Relaxed structures: P4/mmm FePt(101) on P4/mcc NbTe4(111)

6 cells of FePt(101) on 1 of NbTe4(111), with [10-1] along [1-10]; the film is strained by +1.5% and +0.6% in the plane and −1.2% along its normal. The learned potential PET-MAD placed the film on the substrate, for up to three pairs of terminations. DFT then relaxed up to 6 Å on each side of the interface, with the rest of the substrate held and the rest of the film rigid, and the same atoms of each slab alone.

The interface (36 Fe, 6 Nb, 36 Pt and 24 Te atoms), relaxed in r2SCAN+rVV10:
102
Lattice="9.2626 0 0 4.6313 8.3056 0 0 0 38.4" pbc="T T F"
Te 9.772 3.254 7.252
Te 11.806 7.307 7.976
Te 7.207 2.935 8.102
Te 5.481 6.723 8.398
Nb 9.11 0.933 8.759
Te 8.407 6.431 9.17
Te 2.253 1.838 9.786
Nb 9.24 3.793 10.059
Te 11.487 5.622 10.279
Te 5.49 0.943 11.123
Te 8.354 1.213 11.303
Te 7.04 4.762 11.615
Nb 9.279 6.53 11.888
Te 2.504 0.197 12.211
Te 10.111 3.959 12.782
Te 3.765 3.72 12.861
Te 11.433 7.447 13.659
Nb 4.647 1.005 13.811
Te 6.798 3.027 14.127
Te 8.432 6.711 14.729
Te 5.502 6.434 15.241
Te 2.364 1.944 15.512
Nb 4.466 3.712 15.533
Te 11.83 5.888 16.282
Te 5.642 1.351 16.453
Te 8.454 0.984 18.026
Nb 4.845 6.764 18.01
Te 7.375 8.155 17.951
Te 8.838 4.414 18.18
Te 4.273 3.961 18.324
Pt 2.526 1.246 20.223
Pt 7.07 1.233 20.237
Fe 9.448 2.597 20.171
Pt 2.448 4.024 20.231
Pt 7.114 4.036 20.236
Pt 7.116 6.769 20.218
Pt 11.848 6.814 20.233
Fe 9.492 5.569 20.323
Fe 9.436 8.139 20.311
Fe 4.855 8.196 20.287
Fe 4.816 2.518 20.394
Fe 4.809 5.518 20.362
Pt 0.858 1.295 22.41
Fe 7.772 2.648 22.421
Fe 3.155 2.662 22.421
Pt 5.489 4.038 22.431
Pt 10.084 4.033 22.382
Fe 3.14 5.412 22.43
Fe 7.784 5.415 22.439
Pt 10.144 6.816 22.45
Fe 7.796 8.191 22.419
Fe 12.431 8.195 22.437
Pt 5.509 1.25 22.469
Pt 5.501 6.816 22.453
Pt 3.897 1.277 24.617
Pt 8.542 1.278 24.614
Fe 1.603 2.672 24.565
Fe 6.236 2.666 24.581
Pt 3.904 4.045 24.618
Pt 8.541 4.042 24.612
Fe 6.239 5.427 24.581
Fe 10.862 5.402 24.569
Pt 3.903 6.81 24.619
Pt 8.53 6.812 24.614
Fe 6.237 8.218 24.574
Fe 10.871 8.192 24.602
Pt 2.24 1.285 26.781
Pt 6.871 1.285 26.781
Fe 4.555 2.669 26.781
Fe 9.187 2.669 26.781
Pt 6.871 4.053 26.781
Pt 11.502 4.053 26.781
Fe 4.555 5.438 26.781
Fe 9.187 5.438 26.781
Pt 6.871 6.822 26.781
Pt 11.502 6.822 26.781
Fe 9.187 8.206 26.781
Fe 13.818 8.206 26.781
Pt 5.246 1.285 28.953
Pt 9.877 1.285 28.953
Fe 2.93 2.669 28.953
Fe 7.562 2.669 28.953
Pt 5.246 4.053 28.953
Pt 9.877 4.053 28.953
Fe 7.561 5.438 28.953
Fe 12.193 5.438 28.953
Pt 5.246 6.822 28.953
Pt 9.877 6.822 28.953
Fe 7.561 8.206 28.953
Fe 12.193 8.206 28.953
Pt 3.621 1.285 31.125
Pt 8.252 1.285 31.125
Fe 5.936 2.669 31.125
Fe 10.568 2.669 31.125
Pt 3.621 4.053 31.125
Pt 8.252 4.053 31.125
Fe 5.936 5.438 31.125
Fe 10.568 5.438 31.125
Pt 8.252 6.822 31.125
Pt 12.883 6.822 31.125
Fe 5.936 8.206 31.125
Fe 10.568 8.206 31.125

The strained slab of P4/mmm FePt(101) alone (36 Fe and 36 Pt atoms), relaxed in r2SCAN+rVV10:
72
Lattice="9.2626 0 0 4.6313 8.3056 0 0 0 24" pbc="T T F"
Fe 5.374 2.62 6.438
Fe 10.006 2.62 6.438
Fe 5.374 5.388 6.438
Fe 10.006 5.388 6.438
Fe 5.374 8.157 6.438
Fe 10.006 8.157 6.438
Pt 3.076 1.227 6.676
Pt 7.707 1.227 6.676
Pt 3.076 3.996 6.676
Pt 7.707 3.996 6.676
Pt 7.707 6.764 6.676
Pt 12.338 6.764 6.676
Pt 0.909 1.243 8.627
Pt 5.541 1.243 8.627
Pt 5.54 4.012 8.627
Pt 10.172 4.012 8.627
Pt 5.54 6.78 8.627
Pt 10.172 6.78 8.627
Fe 3.207 2.621 8.848
Fe 7.839 2.621 8.848
Fe 3.207 5.39 8.848
Fe 7.838 5.39 8.848
Fe 7.839 8.158 8.848
Fe 12.47 8.158 8.848
Pt 4.019 1.258 10.931
Pt 8.651 1.258 10.931
Fe 1.677 2.644 10.865
Fe 6.308 2.644 10.865
Pt 4.019 4.027 10.931
Pt 8.651 4.027 10.931
Fe 6.308 5.412 10.865
Fe 10.939 5.412 10.865
Pt 4.019 6.796 10.931
Pt 8.651 6.796 10.931
Fe 6.308 8.181 10.865
Fe 10.939 8.181 10.865
Pt 2.377 1.281 13.086
Pt 7.008 1.281 13.086
Fe 4.692 2.665 13.086
Fe 9.324 2.665 13.086
Pt 2.377 4.05 13.086
Pt 7.008 4.05 13.086
Fe 4.692 5.434 13.086
Fe 9.324 5.434 13.086
Pt 7.008 6.818 13.086
Pt 11.639 6.818 13.086
Fe 4.692 8.202 13.086
Fe 9.324 8.202 13.086
Pt 0.751 1.281 15.258
Pt 5.383 1.281 15.258
Fe 3.067 2.665 15.258
Fe 7.699 2.665 15.258
Pt 5.383 4.05 15.258
Pt 10.014 4.05 15.258
Fe 3.067 5.434 15.258
Fe 7.699 5.434 15.258
Pt 5.383 6.818 15.258
Pt 10.014 6.818 15.258
Fe 7.699 8.202 15.258
Fe 12.33 8.202 15.258
Pt 3.758 1.281 17.429
Pt 8.389 1.281 17.429
Fe 6.073 2.665 17.429
Fe 10.705 2.665 17.429
Pt 3.758 4.05 17.429
Pt 8.389 4.05 17.429
Fe 6.073 5.434 17.429
Fe 10.705 5.434 17.429
Pt 8.389 6.818 17.429
Pt 13.02 6.818 17.429
Fe 6.073 8.202 17.429
Fe 10.705 8.202 17.429
